Relaxed surfaces of HfS2Se2Ba2 (I4/mmm)

Miller indices refer to the conventional cell with roughly a = 4.9 Å, c = 16.3 Å. A slab's termination, or an adsorbate's site, needn't be the most stable one. Unless it was free, the lattice is the bulk crystal's, which may come from another functional.

A (001) slab (4 Ba, 2 Hf, 4 S and 4 Se atoms), relaxed in r2SCAN+rVV10:
14
Lattice="4.9398 0 0 0 4.9398 0 0 0 29.3526" pbc="T T F"
Se 0 0 7.868
Ba 2.47 2.47 8.384
Hf 0 0 10.531
S 2.47 0 10.581
S 0 2.47 10.581
Ba 2.47 2.47 12.89
Se 0 0 13.259
Se 2.47 2.47 16.093
Ba 0 0 16.462
S 2.47 0 18.772
S 0 2.47 18.772
Hf 2.47 2.47 18.822
Ba 0 0 20.968
Se 2.47 2.47 21.484

A (001) slab (6 Ba, 3 Hf, 6 S and 6 Se atoms), relaxed in r2SCAN+rVV10 with the first 7 atoms held:
21
Lattice="4.9398 0 0 0 4.9398 0 0 0 37.5172" pbc="T T F"
Se 2.47 2.47 16.065
Ba 0 0 16.501
S 2.47 0 18.759
S 0 2.47 18.759
Hf 2.47 2.47 18.759
Ba 0 0 21.017
Se 2.47 2.47 21.453
Se 0 0 7.874
Ba 2.47 2.47 8.384
Hf 0 0 10.54
S 2.47 0 10.582
S 0 2.47 10.582
Ba 2.47 2.47 12.876
Se 0 0 13.268
Se 0 0 24.249
Ba 2.47 2.47 24.642
S 2.47 0 26.935
S 0 2.47 26.935
Hf 0 0 26.977
Ba 2.47 2.47 29.134
Se 0 0 29.643
